Relaxed surfaces of CdZnS2 (Pmc21)

Miller indices refer to the conventional cell with roughly a = 4.0 Å, b = 6.9 Å, c = 6.5 Å. A slab's termination, or an adsorbate's site, needn't be the most stable one. Unless it was free, the lattice is the bulk crystal's, which may come from another functional.

A (100) slab (6 Cd, 12 S and 6 Zn atoms), relaxed in r2SCAN with the first 8 atoms held:
24
Lattice="6.516 0 0 0 6.9366 0 0 0 24.2567" pbc="T T F"
S 0.7 2.218 11.141
Cd 3.243 2.276 11.141
S 3.958 4.719 11.141
Cd 6.501 4.66 11.141
S 4.19 1.018 13.116
Zn 0.012 1.123 13.116
Zn 3.27 5.814 13.116
S 0.932 5.919 13.116
S 0.637 2.105 7.123
S 3.895 4.832 7.123
Cd 2.991 2.596 7.581
Cd 6.249 4.34 7.581
S 4.173 1.031 9.135
Zn 0.014 1.137 9.128
Zn 3.272 5.8 9.128
S 0.915 5.906 9.135
S 0.741 2.214 15.065
S 3.999 4.722 15.065
Cd 3.311 2.261 15.192
Cd 0.053 4.675 15.192
Zn 6.324 0.757 16.591
Zn 3.066 6.18 16.591
S 4.192 1.08 17.23
S 0.934 5.857 17.23

A (110) slab (6 Cd, 12 S and 6 Zn atoms), relaxed in r2SCAN:
24
Lattice="6.516 0 0 0 7.9828 0 0 0 22.4835" pbc="T T F"
S 0.927 0.132 7.08
S 0.633 3.872 7.085
Cd 2.964 3.946 7.712
Zn 2.992 0.02 7.856
Cd 0.096 6.045 8.216
Zn 0.116 1.949 8.252
S 4.231 1.884 8.316
S 4.039 6.069 8.506
S 0.783 1.914 10.566
Cd 3.34 1.982 10.745
S 0.996 6.121 10.655
Zn 3.337 6.035 10.78
Cd 0.082 4.046 11.738
Zn 0.079 7.976 11.703
S 4.254 7.89 11.829
S 4.041 4.113 11.918
S 0.781 7.941 13.977
S 0.973 4.144 14.168
Zn 3.374 4.079 14.231
Cd 3.354 7.965 14.268
Zn 6.25 6.008 14.627
Cd 6.222 2.082 14.771
S 3.891 2.155 15.399
S 4.185 5.896 15.404

A (010) slab (4 Cd, 8 S and 4 Zn atoms), relaxed in r2SCAN:
16
Lattice="3.9507 0 0 0 6.516 0 0 0 26.2175" pbc="T T F"
S 1.975 4.149 7.041
Zn 1.975 6.202 7.836
Cd 0 3.344 8.33
S 0 0.746 8.42
S 0 4.005 10.844
Cd 0 0.028 10.903
Zn 1.975 3.34 11.941
S 1.975 1 12.122
S 1.975 4.258 14.095
Zn 1.975 0.082 14.277
Cd 0 3.286 15.314
S 0 0.747 15.374
S 0 4.004 17.798
Cd 0 0.086 17.887
Zn 1.975 2.944 18.382
S 1.975 0.891 19.177

A (130) slab (12 Cd, 24 S and 12 Zn atoms), relaxed in r2SCAN:
48
Lattice="6.516 0 0 0 13.7328 0 0 0 24.5964" pbc="T T F"
S 4.2 12.417 7.044
S 0.685 1.05 7.143
S 3.942 5.556 7.294
S 0.971 8.173 7.264
Cd 3.061 0.759 7.673
Zn 6.287 12.82 7.748
Cd 6.283 6.095 7.771
Zn 3.049 7.554 7.832
Cd 3.308 11.365 9.137
Cd 0.048 2.27 9.244
S 4.236 9.005 9.174
Zn 0.091 9.099 9.188
Zn 3.323 4.539 9.284
S 0.744 11.365 9.25
S 4.012 2.287 9.424
S 0.969 4.624 9.425
S 4.242 5.63 11.163
S 0.766 7.936 11.173
Zn 0.071 5.663 11.32
Cd 3.319 7.987 11.327
S 3.997 12.589 11.324
Zn 3.317 1.125 11.364
S 0.973 1.218 11.385
Cd 0.031 12.607 11.38
S 4.231 2.191 13.211
Zn 0.059 2.285 13.232
Cd 3.289 4.536 13.216
S 0.739 4.554 13.273
Cd 0.061 9.155 13.269
Zn 3.329 11.479 13.276
S 4.024 9.207 13.423
S 0.984 11.513 13.433
S 0.754 1.123 15.172
S 4.227 12.519 15.171
S 4.002 5.777 15.346
Zn 0.065 12.603 15.312
Cd 3.306 1.14 15.353
Zn 3.349 8.044 15.408
S 0.978 8.137 15.422
Cd 0.05 5.777 15.459
Zn 3.029 4.323 16.849
Zn 6.307 9.588 16.764
Cd 3.025 11.047 16.825
Cd 6.319 2.651 16.923
S 4.229 8.969 17.333
S 0.684 11.586 17.303
S 3.943 2.36 17.453
S 0.942 4.726 17.552

A (120) slab (8 Cd, 16 S and 8 Zn atoms), relaxed in r2SCAN:
32
Lattice="6.516 0 0 0 10.5142 0 0 0 24.0785" pbc="T T F"
S 0.666 7.435 7.109
S 4.193 5.078 7.501
Cd 3.021 7.212 7.705
Zn 6.288 5.62 8.078
S 0.963 0.941 8.442
Cd 0.104 9.148 8.876
Zn 3.029 0.542 9.136
S 4.049 9.015 9.149
S 0.752 4.422 9.787
Cd 3.317 4.46 9.769
S 4.249 2.139 10.203
Zn 0.098 2.156 10.187
S 0.985 8.382 11.196
Zn 3.333 8.248 11.292
Cd 0.059 6.053 11.603
S 4.018 6.039 11.703
S 0.76 1.506 12.375
Cd 3.317 1.492 12.475
Zn 0.075 9.812 12.787
S 4.243 9.678 12.883
S 0.991 5.406 13.876
Zn 3.356 5.389 13.891
Cd 0.059 3.085 14.309
S 4.01 3.123 14.291
Zn 6.287 7.003 14.943
S 0.791 9.045 14.93
Cd 3.362 8.912 15.202
S 4.221 6.604 15.637
Zn 3.03 1.925 16
Cd 6.279 0.333 16.374
S 0.936 2.467 16.578
S 3.924 0.11 16.969

A (100) slab (12 Cd, 24 S and 12 Zn atoms), relaxed in r2SCAN:
48
Lattice="6.516 0 0 0 13.8733 0 0 0 26.2321" pbc="T T F"
S 0.667 9.053 7.133
S 3.925 11.757 7.133
Cd 3.007 9.544 7.632
Cd 6.265 11.266 7.632
S 4.201 1.151 8.954
S 0.943 5.786 8.954
Zn 0.116 7.934 9.081
S 4.228 7.934 9.14
S 0.97 12.876 9.14
Zn 3.374 12.876 9.081
Zn 6.276 0.857 9.685
Zn 3.018 6.08 9.685
Cd 3.297 2.229 11
Cd 0.04 4.708 11
S 0.776 9.114 11.083
S 4.034 11.696 11.083
S 0.75 2.231 11.219
S 4.008 4.706 11.219
Cd 3.339 9.252 11.176
Cd 0.081 11.558 11.176
Zn 0.071 8.051 13.045
Zn 3.329 12.759 13.045
S 4.238 1.041 13.076
S 0.98 5.895 13.076
Zn 0.071 1.115 13.187
Zn 3.329 5.822 13.187
S 4.238 7.978 13.156
S 0.98 12.832 13.156
S 0.75 9.167 15.013
S 4.008 11.642 15.013
S 0.776 2.177 15.149
Cd 3.339 2.316 15.056
Cd 0.081 4.621 15.056
S 4.034 4.759 15.149
Cd 3.297 9.165 15.232
Cd 0.04 11.645 15.232
Zn 6.276 7.793 16.547
Zn 3.018 13.017 16.547
S 4.228 0.997 17.092
S 0.97 5.939 17.092
Zn 0.116 0.997 17.151
Zn 3.374 5.939 17.151
S 4.201 8.088 17.278
S 0.943 12.722 17.278
Cd 3.007 2.607 18.6
Cd 6.265 4.329 18.6
S 0.667 2.116 19.099
S 3.925 4.82 19.099
